Relaxed point defects in Lu3TaO7 (C2221)

Each is one defect in a periodic cell, named by the atoms that it adds and removes. Nearby atoms may have rearranged, and its site needn't be the most stable one. Unless it was free, the lattice is the bulk crystal's, which may come from another functional.

Ta in place of one Lu atom (Lu17O42Ta7, charge +2), loosely relaxed in r2SCAN:
66
Lattice="3.7185 -5.1629 -7.3055 3.7185 5.1629 -7.3055 7.437 0 7.3055" pbc="T T T"
Lu 7.246 -0.007 -10.916
O 11.106 -0.751 -9.161
O 7.464 1.421 -9.212
Lu 5.743 2.713 -9.236
Lu 5.446 -2.403 -9.065
O 7.392 -1.367 -9.121
O 5.113 1.34 -7.638
O 5.928 -3.946 -7.487
O 9.468 1.247 -7.425
Ta 3.757 -0.005 -7.303
Lu 7.591 -0.029 -7.26
Ta 11.051 -0.004 -7.316
O 9.49 -1.283 -7.16
O 5.907 3.951 -7.116
O 5.145 -1.303 -6.951
O 3.667 3.799 -5.939
O 3.809 -3.967 -5.697
Lu 9.211 -2.74 -5.521
O 11.139 0.72 -5.474
O 3.681 0.801 -5.473
Lu 5.418 2.418 -5.547
Lu 5.76 -2.723 -5.382
O 7.46 -1.427 -5.39
O 7.364 1.369 -5.425
Lu 9.426 2.324 -5.369
O 2.353 -1.392 -4.034
O 9.929 -1.378 -3.987
O 5.925 3.967 -4.016
O 5.178 -1.263 -3.85
O 12.83 -1.295 -3.84
O 8.972 3.847 -3.827
Ta 3.61 0.003 -3.652
Lu 7.041 0.023 -3.631
Ta 11.217 -0.011 -3.642
O 12.805 1.254 -3.548
O 9.094 -3.945 -3.45
O 5.122 1.334 -3.446
O 6.216 -3.738 -3.309
O 2.085 1.185 -3.311
O 10.009 1.397 -3.218
Lu 9.405 -2.412 -1.873
O 7.456 1.479 -1.898
Lu 5.7 2.809 -1.9
O 7.439 -1.313 -1.844
O 3.704 -0.757 -1.819
O 11.224 -0.801 -1.816
Lu 5.475 -2.43 -1.738
Lu 9.153 2.804 -1.731
O 11.246 3.997 -1.615
O 11.106 -3.748 -1.279
O 8.526 -3.74 -0.398
O 5.178 1.3 -0.361
O 9.644 1.276 -0.226
Lu 7.743 0.028 -0.065
Ta 0.568 0.015 -0.001
Ta 3.886 -0.007 0.001
O 9.642 -1.271 0.182
O 8.565 3.746 0.342
O 5.081 -1.39 0.374
Lu 9.152 -2.82 1.676
O 7.44 -1.489 1.822
O 3.77 0.777 1.812
O 7.454 1.297 1.79
Lu 9.38 2.416 1.821
Lu 7.273 -0.086 3.515
Ta 3.743 0.005 3.642

Ta in place of one Lu atom (Lu17O42Ta7), loosely relaxed in r2SCAN:
66
Lattice="3.7185 -5.1629 -7.3055 3.7185 5.1629 -7.3055 7.437 0 7.3055" pbc="T T T"
Lu 7.147 -0.141 -11.041
O 11.146 -0.789 -9.159
O 7.617 1.511 -9.206
Lu 5.692 2.703 -9.191
Lu 5.445 -2.483 -9.084
O 7.395 -1.33 -9.11
O 9.651 1.343 -7.654
O 5.187 1.233 -7.595
O 5.833 -3.847 -7.405
Lu 7.699 0.01 -7.308
Ta 11.203 -0.013 -7.342
Ta 3.698 -0.004 -7.222
O 5.941 3.91 -7.174
O 9.581 -1.224 -7.106
O 4.901 -1.434 -6.884
Lu 5.465 2.414 -5.563
Lu 9.123 -2.752 -5.503
O 7.361 -1.413 -5.544
O 11.09 0.729 -5.502
O 7.482 1.364 -5.489
Lu 9.456 2.442 -5.482
O 3.697 3.681 -5.526
O 3.707 -3.867 -5.43
Lu 5.662 -2.763 -5.361
O 3.692 0.755 -5.414
O 5.925 3.949 -3.954
O 2.388 -1.35 -3.875
O 12.644 -1.315 -3.9
O 9.623 -1.241 -3.902
O 8.892 3.874 -3.914
Lu 7.18 -0.048 -3.692
O 5.304 -1.36 -3.641
Ta 11.117 -0.007 -3.635
O 9.018 -3.895 -3.47
O 2.013 1.239 -3.485
O 12.725 1.213 -3.454
O 5.271 1.267 -3.523
Ta 3.635 0.115 -3.399
O 9.917 1.435 -3.326
O 6.257 -3.701 -3.133
O 7.445 1.383 -1.91
Lu 5.691 2.722 -1.877
Ta 5.442 -2.406 -1.768
Lu 9.413 -2.389 -1.847
O 7.278 -1.484 -1.807
O 3.846 -1.094 -1.819
O 11.175 -0.75 -1.811
Lu 9.154 2.767 -1.798
O 11.167 3.816 -1.828
O 11.108 -3.718 -1.742
O 8.775 -3.804 -0.299
Ta 3.701 0.135 -0.271
O 5.28 1.271 -0.205
O 9.613 1.292 -0.212
O 5.271 -1.386 0.049
Lu 0.262 -0.019 0.014
Lu 7.502 -0.003 0.015
O 9.533 -1.244 0.174
O 8.805 3.834 0.29
Lu 9.189 -2.713 1.822
O 3.673 0.766 1.787
O 7.379 1.377 1.785
Lu 9.392 2.338 1.821
O 7.445 -1.404 1.882
Ta 3.717 0.009 3.582
Lu 7.294 0.078 3.673

Ta in place of one Lu atom (Lu17O42Ta7, charge -2), loosely relaxed in r2SCAN:
66
Lattice="3.7185 -5.1629 -7.3055 3.7185 5.1629 -7.3055 7.437 0 7.3055" pbc="T T T"
Lu 7.261 -0.082 -11.024
Lu 5.815 2.795 -9.175
Lu 5.456 -2.408 -9.093
O 7.407 -1.316 -9.067
O 7.7 1.584 -9.12
O 5.159 1.283 -7.664
O 5.896 -3.898 -7.465
Ta 11.168 0.124 -7.518
O 9.476 1.264 -7.285
O 9.581 -1.218 -7.151
Lu 7.609 -0.031 -7.21
O 5.93 3.839 -7.106
O 5.037 -1.35 -6.962
O 11.236 0.711 -5.552
O 3.674 3.765 -5.578
O 7.354 -4.107 -5.48
Lu 9.179 -2.706 -5.532
O 3.732 0.778 -5.5
Lu 5.402 2.453 -5.509
Lu 9.231 2.65 -5.493
O 3.74 -3.8 -5.424
Lu 5.662 -2.708 -5.387
O 7.423 -1.348 -5.443
O 7.357 1.379 -5.409
O 9.857 -1.364 -3.951
O 2.345 -1.338 -4.002
O 12.757 -1.26 -3.869
O 5.813 3.975 -3.905
O 5.209 -1.239 -3.785
Ta 11.168 0.039 -3.729
O 9.089 3.859 -3.71
Ta 3.652 0.015 -3.584
Lu 7.043 0.022 -3.635
O 9.017 -3.95 -3.547
O 6.139 -3.777 -3.356
O 5.188 1.343 -3.432
O 12.773 1.268 -3.426
O 2.239 1.355 -3.444
O 9.881 1.356 -3.317
O 11.179 -3.714 -1.892
Lu 9.416 -2.497 -1.888
O 7.355 -1.484 -1.901
O 7.438 1.375 -1.87
O 7.402 4.292 -1.94
O 11.209 -0.745 -1.849
O 3.498 -0.489 -1.778
Lu 5.704 2.767 -1.802
Lu 9.174 2.768 -1.75
O 11.236 3.824 -1.819
Ta 5.872 -2.845 -1.666
O 9.131 -3.982 -0.218
O 5.231 1.242 -0.185
O 9.6 1.241 -0.208
O 5.291 -1.429 -0.139
Lu 7.576 0.013 -0.008
Ta 11.162 0.006 -0.031
Lu 0.224 0.078 -0.039
O 9.575 -1.3 0.134
Ta 3.784 -0.083 0.197
O 8.713 3.778 0.204
Lu 9.156 -2.797 1.77
O 7.394 -1.436 1.782
O 7.442 1.337 1.789
Lu 9.391 2.43 1.806
Ta 3.778 -0.146 3.401
Lu 7.275 0.019 3.655

Ta in place of one Lu atom (Lu17O42Ta7, charge -4), loosely relaxed in r2SCAN:
66
Lattice="3.7185 -5.1629 -7.3055 3.7185 5.1629 -7.3055 7.437 0 7.3055" pbc="T T T"
Lu 7.237 -0.022 -10.97
Ta 11.074 0.079 -10.707
Lu 5.467 -2.489 -9.155
O 7.65 1.562 -9.196
Lu 5.838 2.826 -9.186
O 7.424 -1.338 -9.061
O 6.149 -3.826 -7.557
O 5.29 1.306 -7.597
Ta 11.093 0.173 -7.455
Lu 14.625 -0.055 -7.314
Lu 7.12 0.009 -7.263
O 9.148 0.872 -7.298
O 5.134 -1.263 -7.109
O 9.969 -1.478 -7.023
O 6.147 3.764 -6.993
O 7.454 -1.441 -5.578
O 3.74 0.878 -5.588
O 3.731 -3.803 -5.484
Lu 5.695 -2.752 -5.542
O 11.176 0.8 -5.502
Lu 9.386 2.312 -5.507
O 3.719 3.782 -5.458
Lu 9.203 -2.701 -5.449
O 7.293 1.368 -5.373
Lu 5.404 2.467 -5.387
O 5.227 -1.094 -4.147
O 2.351 -1.308 -4.01
O 8.882 3.911 -3.917
O 9.675 -1.263 -3.829
O 12.701 -1.182 -3.841
Ta 3.707 0.038 -3.764
Lu 7.171 -0.025 -3.669
O 5.833 4.048 -3.746
O 9.59 1.34 -3.556
O 2.35 1.428 -3.496
O 8.979 -3.896 -3.429
O 6.092 -3.528 -3.439
Ta 11.112 0.11 -3.428
O 12.751 1.334 -3.444
O 5.217 1.356 -3.369
O 11.185 -3.841 -1.869
O 7.289 -1.529 -1.882
O 3.568 -0.493 -1.875
O 7.444 1.283 -1.852
O 11.2 3.739 -1.862
Lu 9.426 -2.481 -1.814
O 11.179 -1.097 -1.841
Lu 9.237 2.602 -1.821
O 7.588 4.117 -1.787
Lu 5.753 2.738 -1.696
Ta 5.926 -2.959 -1.504
Ta 11.095 0.128 -0.273
O 9.151 -3.921 -0.185
O 5.35 1.157 -0.132
O 9.476 1.294 -0.093
O 5.244 -1.542 -0.036
Ta 3.777 -0.044 0.035
Lu 7.508 -0.012 0.047
O 9.533 -1.224 0.112
O 9.059 3.949 0.197
Lu 9.13 -2.76 1.76
Lu 9.372 2.487 1.841
O 7.378 -1.442 1.855
O 3.693 0.666 1.883
O 7.436 1.318 1.902
Lu 7.103 -0.071 3.636

Ta in place of one Lu atom (Lu17O42Ta7, charge -3, atomic moments summing to 0.7 μB), loosely relaxed in r2SCAN:
66
Lattice="3.7185 -5.1629 -7.3055 3.7185 5.1629 -7.3055 7.437 0 7.3055" pbc="T T T"
Lu 7.234 -0.036 -10.996
Ta 11.085 0.067 -10.726
O 7.662 1.599 -9.215
Lu 5.81 2.836 -9.18
Lu 5.484 -2.479 -9.15
O 7.443 -1.315 -9.064
O 6.18 -3.806 -7.559
O 5.31 1.306 -7.592
Ta 11.11 0.098 -7.412
Lu 7.138 0.003 -7.25
Lu 14.604 -0.037 -7.313
O 9.216 0.936 -7.299
O 5.159 -1.25 -7.104
O 9.969 -1.482 -7.013
O 6.135 3.78 -6.997
Lu 5.695 -2.752 -5.553
O 7.461 -1.445 -5.575
O 3.744 0.869 -5.586
O 3.724 -3.799 -5.501
O 11.17 0.8 -5.508
Lu 9.354 2.336 -5.467
O 3.708 3.777 -5.48
Lu 9.198 -2.725 -5.432
O 7.297 1.359 -5.372
Lu 5.404 2.466 -5.402
O 5.223 -1.118 -4.118
O 2.316 -1.287 -4.001
O 8.882 3.919 -3.923
O 9.668 -1.26 -3.819
O 12.707 -1.182 -3.845
Ta 3.706 0.034 -3.764
O 5.836 4.05 -3.767
Lu 7.173 -0.042 -3.67
O 9.602 1.347 -3.55
O 2.35 1.426 -3.489
O 8.986 -3.902 -3.421
O 6.094 -3.546 -3.444
Ta 11.121 0.114 -3.423
O 12.752 1.337 -3.448
O 5.214 1.351 -3.377
O 11.188 -3.834 -1.85
O 7.283 -1.564 -1.855
O 3.564 -0.497 -1.877
O 7.446 1.268 -1.857
Lu 9.45 -2.463 -1.832
O 11.201 -1.09 -1.84
Lu 9.233 2.587 -1.822
O 11.182 3.747 -1.845
O 7.568 4.107 -1.8
Lu 5.743 2.717 -1.716
Ta 5.859 -2.951 -1.545
Ta 11.106 0.132 -0.271
O 9.08 -3.903 -0.199
O 5.36 1.151 -0.127
O 9.484 1.303 -0.089
O 5.223 -1.557 -0.047
Ta 3.777 -0.044 0.024
Lu 7.519 0.002 0.046
O 9.556 -1.222 0.113
O 9.023 3.955 0.214
Lu 9.134 -2.746 1.773
O 7.364 -1.455 1.822
O 3.701 0.656 1.887
O 7.436 1.314 1.91
Lu 9.372 2.467 1.856
Lu 7.129 -0.069 3.641

Ta in place of one Lu atom (Lu17O42Ta7, charge -1, atomic moments summing to 0.7 μB), loosely relaxed in r2SCAN:
66
Lattice="3.7185 -5.1629 -7.3055 3.7185 5.1629 -7.3055 7.437 0 7.3055" pbc="T T T"
Lu 7.286 -0.134 -11.058
Ta 11.09 0.111 -10.664
Lu 5.777 2.823 -9.186
Lu 5.464 -2.41 -9.11
O 7.409 -1.291 -9.065
O 7.681 1.639 -9.04
O 5.102 1.343 -7.684
O 5.881 -3.89 -7.494
Ta 11.226 0.04 -7.538
Ta 3.758 0.018 -7.336
Lu 7.696 -0.055 -7.199
O 9.667 1.352 -7.241
O 9.615 -1.206 -7.123
O 5.941 3.857 -7.066
O 5.08 -1.323 -7.005
O 3.749 -3.841 -5.461
Lu 5.694 -2.769 -5.509
Lu 9.166 -2.753 -5.521
O 7.436 -1.43 -5.491
O 11.276 0.673 -5.542
O 3.741 0.796 -5.513
Lu 5.433 2.451 -5.47
O 3.694 3.724 -5.537
O 7.405 1.35 -5.399
Lu 9.402 2.461 -5.318
O 2.352 -1.346 -3.989
O 9.813 -1.313 -3.96
O 5.19 -1.198 -3.954
O 12.743 -1.281 -3.877
O 5.82 4.047 -3.826
O 8.916 3.971 -3.836
Ta 11.215 0.002 -3.738
Ta 3.666 0 -3.647
Lu 7.034 -0.037 -3.64
O 8.993 -3.83 -3.492
O 6.061 -3.567 -3.492
O 12.799 1.249 -3.406
O 5.225 1.335 -3.449
O 2.31 1.389 -3.44
O 9.93 1.403 -3.373
O 11.174 -3.721 -1.895
Lu 9.464 -2.427 -1.871
O 11.179 -0.755 -1.851
O 11.193 3.816 -1.852
O 7.281 -1.562 -1.796
O 3.55 -0.516 -1.815
O 7.442 1.257 -1.849
Lu 5.686 2.725 -1.827
Lu 9.212 2.675 -1.768
O 7.492 4.003 -1.833
Ta 5.801 -2.942 -1.678
O 9.081 -3.908 -0.231
O 9.59 1.232 -0.189
O 5.075 1.358 -0.236
Lu 7.643 -0.061 0.016
Lu 0.149 0.045 -0.047
Ta 3.754 -0.038 0.092
O 5.14 -1.383 0.176
O 9.598 -1.284 0.17
O 8.847 3.829 0.234
Lu 9.19 -2.813 1.782
O 7.438 -1.467 1.849
O 7.416 1.315 1.779
Lu 9.401 2.394 1.814
O 3.694 0.686 1.907
Lu 7.154 0.002 3.634

Ta in place of one Lu atom (Lu17O42Ta7, charge +1, atomic moments summing to 0.7 μB), loosely relaxed in r2SCAN:
66
Lattice="3.7185 -5.1629 -7.3055 3.7185 5.1629 -7.3055 7.437 0 7.3055" pbc="T T T"
Lu 7.157 -0.129 -11.046
O 7.606 1.546 -9.215
Lu 5.689 2.721 -9.202
Lu 5.396 -2.379 -9.073
O 7.403 -1.33 -9.114
O 11.155 -0.801 -9.15
O 9.661 1.356 -7.668
O 5.18 1.236 -7.62
O 5.879 -3.862 -7.501
Ta 3.705 -0.005 -7.265
Lu 7.693 0.006 -7.307
Ta 11.206 -0.016 -7.332
O 9.58 -1.211 -7.105
O 5.927 3.897 -7.149
O 4.914 -1.439 -6.918
Lu 5.468 2.411 -5.553
Lu 9.139 -2.735 -5.512
O 7.365 -1.421 -5.55
O 11.084 0.754 -5.51
O 7.474 1.353 -5.482
Lu 9.44 2.437 -5.465
O 3.694 3.681 -5.523
O 3.724 -3.865 -5.449
Lu 5.669 -2.766 -5.382
O 3.732 0.717 -5.43
O 5.94 3.935 -3.95
O 2.399 -1.339 -3.941
O 12.635 -1.301 -3.889
O 9.617 -1.227 -3.911
O 8.927 3.906 -3.891
Ta 7.418 -5.15 -3.683
O 5.311 -1.376 -3.661
Lu 7.204 -0.043 -3.679
Ta 11.108 0.014 -3.658
O 8.984 -3.874 -3.482
Ta 3.67 0.073 -3.509
O 12.72 1.231 -3.467
O 5.286 1.259 -3.488
O 2.223 1.315 -3.362
O 9.898 1.44 -3.321
O 6.244 -3.708 -3.118
Lu 9.4 -2.395 -1.861
O 7.46 1.384 -1.883
Lu 5.713 2.746 -1.868
O 11.117 -3.705 -1.804
Ta 5.423 -2.393 -1.757
O 7.25 -1.476 -1.778
O 3.823 -1.011 -1.827
O 11.155 -0.733 -1.827
Lu 9.162 2.763 -1.769
O 11.167 3.819 -1.826
O 8.825 -3.843 -0.305
Ta 3.716 0.087 -0.152
O 5.243 1.286 -0.226
O 9.616 1.29 -0.176
Lu 0.26 0 -0.009
Lu 7.574 0.012 0.021
O 5.192 -1.417 0.086
O 9.539 -1.25 0.156
O 8.762 3.804 0.331
Lu 9.183 -2.733 1.787
O 3.66 0.74 1.799
O 7.4 1.362 1.827
O 7.437 -1.416 1.857
Lu 9.405 2.343 1.869
Lu 7.183 0.032 3.661

Ta in place of one Lu atom (Lu17O42Ta7, charge +2), loosely relaxed in HSE06:
66
Lattice="3.7185 -5.1629 -7.3055 3.7185 5.1629 -7.3055 7.437 0 7.3055" pbc="T T T"
Lu 7.159 -0.124 -11.066
Ta 11.115 0.018 -10.909
O 7.613 1.666 -9.212
Lu 5.682 2.758 -9.215
Lu 5.426 -2.375 -9.079
O 7.41 -1.269 -9.118
O 11.141 -0.808 -9.127
O 9.683 1.395 -7.674
O 5.932 -3.91 -7.553
O 5.195 1.233 -7.649
Ta 3.739 -0.009 -7.323
Lu 7.677 0.005 -7.278
Ta 11.198 -0.011 -7.318
O 9.583 -1.187 -7.094
O 5.92 3.876 -7.138
O 4.949 -1.432 -6.938
O 3.744 -3.863 -5.474
Lu 9.155 -2.715 -5.517
O 7.374 -1.423 -5.53
O 3.754 0.714 -5.481
O 11.097 0.751 -5.51
O 7.477 1.355 -5.47
Lu 5.469 2.409 -5.534
O 3.695 3.687 -5.53
Lu 5.677 -2.759 -5.392
Lu 9.441 2.427 -5.434
O 2.44 -1.35 -3.991
O 12.636 -1.313 -3.884
O 9.654 -1.244 -3.914
O 8.9 3.9 -3.871
O 5.935 3.959 -3.945
Lu 7.223 -0.016 -3.653
Ta 11.121 0.013 -3.667
O 5.307 -1.392 -3.647
Ta 3.723 0.014 -3.648
O 8.96 -3.878 -3.492
O 5.313 1.244 -3.499
O 12.712 1.235 -3.471
O 2.459 1.336 -3.266
O 9.868 1.401 -3.328
O 6.246 -3.691 -3.069
O 11.151 -3.708 -1.863
Lu 9.418 -2.424 -1.872
Lu 5.693 2.745 -1.875
O 7.239 -1.457 -1.75
O 3.821 -0.785 -1.818
O 11.166 -0.733 -1.844
O 7.442 1.385 -1.829
Lu 9.155 2.741 -1.764
O 11.153 3.821 -1.841
Ta 5.421 -2.354 -1.734
O 8.854 -3.878 -0.31
O 5.065 1.339 -0.277
O 9.65 1.277 -0.177
Lu 0.246 0.008 -0.038
Ta 3.701 0.029 0.002
Lu 7.674 -0.003 0.031
O 5.116 -1.423 0.131
O 9.578 -1.263 0.143
O 8.744 3.799 0.333
Lu 9.188 -2.752 1.758
O 7.44 -1.429 1.849
O 3.645 0.708 1.846
O 7.414 1.347 1.826
Lu 9.416 2.364 1.866
Lu 7.11 0.004 3.643

Ta in place of one Lu atom (Lu17O42Ta7, charge +1, atomic moments summing to 0.7 μB), relaxed in HSE06:
66
Lattice="3.7185 -5.1629 -7.3055 3.7185 5.1629 -7.3055 7.437 0 7.3055" pbc="T T T"
Lu 7.149 -0.127 -11.051
O 7.612 1.557 -9.216
Lu 5.684 2.719 -9.202
Lu 5.399 -2.385 -9.069
O 7.402 -1.321 -9.116
O 11.158 -0.786 -9.149
O 9.669 1.363 -7.678
O 5.175 1.231 -7.615
O 5.893 -3.867 -7.496
Ta 3.702 -0.007 -7.266
Lu 7.695 0.007 -7.305
Ta 11.203 -0.012 -7.334
O 5.933 3.894 -7.155
O 9.583 -1.206 -7.109
O 4.904 -1.44 -6.925
Lu 5.467 2.418 -5.55
O 3.724 -3.868 -5.454
Lu 9.14 -2.73 -5.508
O 7.366 -1.42 -5.549
O 11.079 0.737 -5.51
O 7.473 1.352 -5.481
Lu 9.44 2.446 -5.47
O 3.695 3.681 -5.524
Lu 5.668 -2.761 -5.385
O 3.729 0.695 -5.429
O 2.409 -1.338 -3.938
O 12.626 -1.304 -3.886
O 9.622 -1.224 -3.9
O 5.949 3.942 -3.944
O 8.911 3.909 -3.892
Ta 7.418 -5.144 -3.681
O 5.306 -1.377 -3.654
Lu 7.197 -0.045 -3.678
Ta 11.108 0.014 -3.656
O 8.979 -3.876 -3.482
Ta 3.674 0.063 -3.515
O 12.715 1.227 -3.471
O 5.271 1.258 -3.485
O 2.239 1.304 -3.358
O 9.907 1.439 -3.33
O 6.243 -3.702 -3.121
Lu 9.399 -2.405 -1.856
O 7.456 1.384 -1.881
Lu 5.711 2.744 -1.867
O 11.12 -3.705 -1.804
Ta 5.426 -2.395 -1.763
O 7.244 -1.477 -1.782
O 3.83 -1.004 -1.829
O 11.156 -0.718 -1.826
Lu 9.163 2.753 -1.774
O 11.165 3.822 -1.828
O 8.817 -3.844 -0.294
O 5.237 1.28 -0.22
O 9.629 1.292 -0.173
Ta 3.72 0.075 -0.143
Lu 0.272 0 -0.012
Lu 7.565 0.009 0.023
O 5.197 -1.42 0.067
O 9.541 -1.244 0.153
O 8.755 3.81 0.323
Lu 9.186 -2.725 1.789
O 3.66 0.73 1.804
O 7.402 1.36 1.829
O 7.438 -1.413 1.861
Lu 9.404 2.348 1.864
Lu 7.18 0.034 3.664

Ta in place of one Lu atom (Lu17O42Ta7), relaxed in HSE06:
66
Lattice="3.7185 -5.1629 -7.3055 3.7185 5.1629 -7.3055 7.437 0 7.3055" pbc="T T T"
Lu 7.143 -0.134 -11.044
O 11.149 -0.775 -9.158
O 7.625 1.519 -9.215
Lu 5.686 2.697 -9.189
Lu 5.447 -2.484 -9.084
O 7.392 -1.323 -9.112
O 9.657 1.351 -7.665
O 5.187 1.224 -7.59
O 5.849 -3.851 -7.406
Lu 7.695 0.009 -7.309
Ta 11.201 -0.012 -7.343
Ta 3.696 -0.004 -7.218
O 5.944 3.907 -7.18
O 9.582 -1.217 -7.11
O 4.89 -1.436 -6.891
Lu 5.464 2.418 -5.558
Lu 9.128 -2.749 -5.501
O 7.362 -1.414 -5.542
O 11.083 0.713 -5.503
O 7.479 1.36 -5.491
Lu 9.45 2.446 -5.486
O 3.699 3.683 -5.526
O 3.706 -3.866 -5.433
Lu 5.662 -2.76 -5.363
O 3.692 0.737 -5.412
O 2.386 -1.343 -3.866
O 12.636 -1.311 -3.899
O 9.631 -1.242 -3.894
O 8.878 3.875 -3.915
O 5.937 3.955 -3.947
Lu 7.176 -0.047 -3.689
O 5.301 -1.359 -3.632
Ta 11.115 -0.007 -3.635
O 9.017 -3.899 -3.472
O 2.037 1.242 -3.482
O 12.718 1.213 -3.459
O 5.26 1.265 -3.52
Ta 3.639 0.105 -3.395
O 9.92 1.433 -3.335
O 6.26 -3.694 -3.137
O 7.442 1.383 -1.903
Lu 5.685 2.72 -1.874
Ta 5.444 -2.41 -1.774
Lu 9.41 -2.396 -1.843
O 7.269 -1.485 -1.807
O 3.852 -1.098 -1.819
O 11.171 -0.73 -1.81
Lu 9.158 2.762 -1.8
O 11.167 3.819 -1.829
O 11.112 -3.715 -1.746
O 8.772 -3.806 -0.287
Ta 3.703 0.121 -0.267
O 5.266 1.268 -0.202
O 9.629 1.297 -0.21
O 5.267 -1.391 0.033
Lu 0.268 -0.017 0.012
Lu 7.495 -0.006 0.015
O 9.534 -1.236 0.173
O 8.796 3.839 0.287
Lu 9.191 -2.705 1.823
O 3.677 0.753 1.79
O 7.385 1.372 1.786
Lu 9.396 2.341 1.821
O 7.441 -1.405 1.881
Ta 3.72 0.014 3.583
Lu 7.301 0.076 3.674

Ta in place of one Lu atom (Lu17O42Ta7, charge -1, atomic moments summing to 0.7 μB), loosely relaxed in HSE06:
66
Lattice="3.7185 -5.1629 -7.3055 3.7185 5.1629 -7.3055 7.437 0 7.3055" pbc="T T T"
Lu 7.294 -0.137 -11.06
Ta 11.092 0.103 -10.674
Lu 5.778 2.818 -9.181
Lu 5.462 -2.415 -9.114
O 7.404 -1.288 -9.067
O 7.704 1.636 -9.045
O 5.109 1.333 -7.676
O 5.884 -3.889 -7.494
Ta 11.218 0.038 -7.534
Ta 3.756 0.018 -7.337
Lu 7.704 -0.064 -7.196
O 9.677 1.357 -7.246
O 9.621 -1.206 -7.123
O 5.948 3.856 -7.07
O 5.073 -1.321 -7.009
O 3.743 -3.841 -5.46
Lu 5.694 -2.771 -5.51
Lu 9.163 -2.755 -5.519
O 7.433 -1.434 -5.487
O 11.274 0.661 -5.542
O 3.744 0.78 -5.515
Lu 5.433 2.462 -5.466
O 3.692 3.722 -5.541
O 7.399 1.348 -5.408
Lu 9.392 2.47 -5.321
O 2.356 -1.343 -3.983
O 9.823 -1.312 -3.957
O 12.741 -1.277 -3.877
O 5.184 -1.197 -3.948
O 5.831 4.048 -3.819
O 8.913 3.97 -3.828
Ta 11.217 0.005 -3.739
Ta 3.664 0.003 -3.648
Lu 7.035 -0.037 -3.644
O 8.982 -3.835 -3.491
O 6.077 -3.57 -3.49
O 5.218 1.332 -3.451
O 12.804 1.245 -3.409
O 2.311 1.386 -3.446
O 9.94 1.403 -3.381
O 11.168 -3.721 -1.89
Lu 9.452 -2.434 -1.866
O 11.177 -0.74 -1.853
O 7.282 -1.551 -1.795
O 3.549 -0.501 -1.815
O 7.438 1.258 -1.85
Lu 5.686 2.727 -1.827
Lu 9.207 2.668 -1.775
O 11.191 3.817 -1.846
O 7.491 4.019 -1.83
Ta 5.824 -2.949 -1.681
O 9.064 -3.912 -0.226
O 9.601 1.234 -0.193
O 5.072 1.354 -0.234
Lu 7.643 -0.055 0.021
Lu 0.153 0.045 -0.041
Ta 3.75 -0.033 0.096
O 5.127 -1.381 0.17
O 9.602 -1.28 0.166
O 8.838 3.833 0.226
Lu 9.186 -2.805 1.784
O 7.417 1.316 1.786
Lu 9.402 2.395 1.81
O 7.434 -1.465 1.85
O 3.692 0.669 1.908
Lu 7.149 0.002 3.636

Ta in place of one Lu atom (Lu17O42Ta7, charge -2), loosely relaxed in HSE06:
66
Lattice="3.7185 -5.1629 -7.3055 3.7185 5.1629 -7.3055 7.437 0 7.3055" pbc="T T T"
Lu 7.262 -0.081 -11.022
Lu 5.82 2.796 -9.173
Lu 5.459 -2.415 -9.092
O 7.408 -1.316 -9.068
O 7.711 1.571 -9.121
O 5.159 1.28 -7.66
O 5.902 -3.903 -7.461
Ta 11.154 0.122 -7.52
O 9.476 1.261 -7.287
O 9.578 -1.216 -7.158
Lu 7.603 -0.033 -7.208
O 5.941 3.838 -7.109
O 5.038 -1.345 -6.973
O 11.233 0.698 -5.552
O 3.682 3.761 -5.576
O 7.349 -4.113 -5.477
Lu 9.18 -2.702 -5.533
O 3.737 0.765 -5.499
Lu 5.416 2.458 -5.506
Lu 9.234 2.643 -5.483
O 3.736 -3.808 -5.429
Lu 5.658 -2.706 -5.393
O 7.422 -1.352 -5.439
O 7.359 1.372 -5.406
O 2.347 -1.333 -3.995
O 9.867 -1.358 -3.946
O 12.756 -1.254 -3.863
O 5.831 3.979 -3.903
O 5.2 -1.228 -3.801
Ta 11.175 0.043 -3.728
O 9.081 3.861 -3.71
O 9.014 -3.948 -3.551
Ta 3.652 0.018 -3.583
Lu 7.037 0.018 -3.637
O 2.245 1.358 -3.451
O 5.182 1.342 -3.428
O 12.772 1.27 -3.429
O 6.145 -3.77 -3.349
O 9.886 1.356 -3.336
O 11.174 -3.711 -1.885
Lu 9.412 -2.495 -1.892
O 7.337 -1.495 -1.891
O 7.439 1.37 -1.869
O 7.409 4.301 -1.94
O 11.205 -0.726 -1.849
O 3.505 -0.476 -1.779
Lu 5.709 2.765 -1.8
Lu 9.179 2.762 -1.752
O 11.235 3.826 -1.82
Ta 5.869 -2.857 -1.661
O 9.099 -3.974 -0.225
O 5.228 1.233 -0.179
O 9.613 1.247 -0.205
O 5.276 -1.443 -0.137
Lu 7.564 0.004 -0.006
Ta 11.161 0.009 -0.026
Lu 0.231 0.071 -0.039
O 9.582 -1.292 0.13
Ta 3.784 -0.084 0.202
O 8.704 3.787 0.194
Lu 9.156 -2.791 1.768
O 7.395 -1.44 1.783
O 7.443 1.336 1.789
Lu 9.385 2.444 1.8
Ta 3.784 -0.136 3.406
Lu 7.275 0.021 3.653
